Relaxed crystal structures

BaNi2(PO4)2 (R-3), relaxed in PBE:
{"group": "R-3", "cell": {"a": 4.834, "c": 23.9}, "sites": [["Ba", "3a", 0, 0, 0], ["Ni", "6c", 0, 0, 0.1685], ["P", "6c", 0, 0, 0.4278], ["O", "6c", 0, 0, 0.3636], ["O", "18f", 0.0079, 0.3129, 0.5514]]}

VP2O7 (Fdd2), relaxed in PBE:
{"group": "Fdd2", "cell": {"a": 15.701, "b": 15.719, "c": 4.398}, "sites": [["V", "8a", 0, 0, 0.078], ["O", "8a", 0, 0, 0.4384], ["P", "16b", 0.2058, 0.0442, 0.1027], ["O", "16b", 0.1203, 0.0267, 0.9623], ["O", "16b", 0.2226, 0.1285, 0.2466], ["O", "16b", 0.2782, 0.0305, 0.8481]]}

PO2 (R3m), relaxed in PBE:
{"group": "R3m", "cell": {"a": 13.951, "c": 6.058}, "sites": [["P", "9b", 0.098, 0.902, 0], ["P", "9b", 0.207, 0.793, 0.7948], ["O", "9b", 0.1671, 0.8329, 0.0044], ["O", "9b", 0.1822, 0.8178, 0.5736], ["O", "18c", 0.0028, 0.1787, 0.1865]]}

NiP2O6 (C2), relaxed in PBE:
{"group": "C2", "cell": {"a": 13.892, "b": 10.082, "c": 9.842, "beta": 133.11}, "sites": [["Ni", "4c", 0.2366, 0, 0.3616], ["P", "2a", 0, 0.1534, 0], ["P", "2b", 0, 0.3749, 0.5], ["P", "4c", 0.1093, 0.2581, 0.3571], ["O", "4c", 0.0043, 0.2722, 0.3789], ["O", "4c", 0.0085, 0.2578, 0.1332], ["O", "4c", 0.1274, 0.0776, 0.1108], ["O", "4c", 0.1271, 0.4522, 0.6338], ["O", "4c", 0.1742, 0.1235, 0.4353], ["O", "4c", 0.1961, 0.3784, 0.4322]]}

CoP2O6 (I4122), relaxed in PBE:
{"group": "I4_122", "cell": {"a": 10.236, "c": 9.773}, "sites": [["Co", "4a", 0, 0, 0], ["P", "8f", 0.862, 0.25, 0.125], ["O", "8e", 0.2409, 0.7591, 0], ["O", "16g", 0.0617, 0.6246, 0.1114]]}

MnP2O6 (I-42m), relaxed in PBE:
{"group": "I-42m", "cell": {"a": 8.883, "c": 9.53}, "sites": [["Mn", "4d", 0, 0.5, 0.25], ["P", "8f", 0.2397, 0, 0], ["O", "8i", 0.1276, 0.1276, 0.0606], ["O", "16j", 0.3251, 0.9412, 0.1245]]}

MnP2O6 (C2), relaxed in PBE:
{"group": "C2", "cell": {"a": 11.971, "b": 9.998, "c": 7.428, "beta": 112.67}, "sites": [["Mn", "4c", 0.219, 0.894, 0.1259], ["P", "4c", 0.0922, 0.1723, 0.9063], ["P", "4c", -0.0118, 0.9179, 0.7024], ["O", "2a", 0, 0.2283, 0], ["O", "4c", 0.0082, 0.0793, 0.7266], ["O", "4c", 0.1917, 0.0924, 0.0549], ["O", "4c", 0.1275, 0.2923, 0.8178], ["O", "4c", 0.0886, 0.8452, 0.86], ["O", "4c", 0.8597, 0.8872, 0.6759], ["O", "2b", 0, 0.8894, 0.5]]}
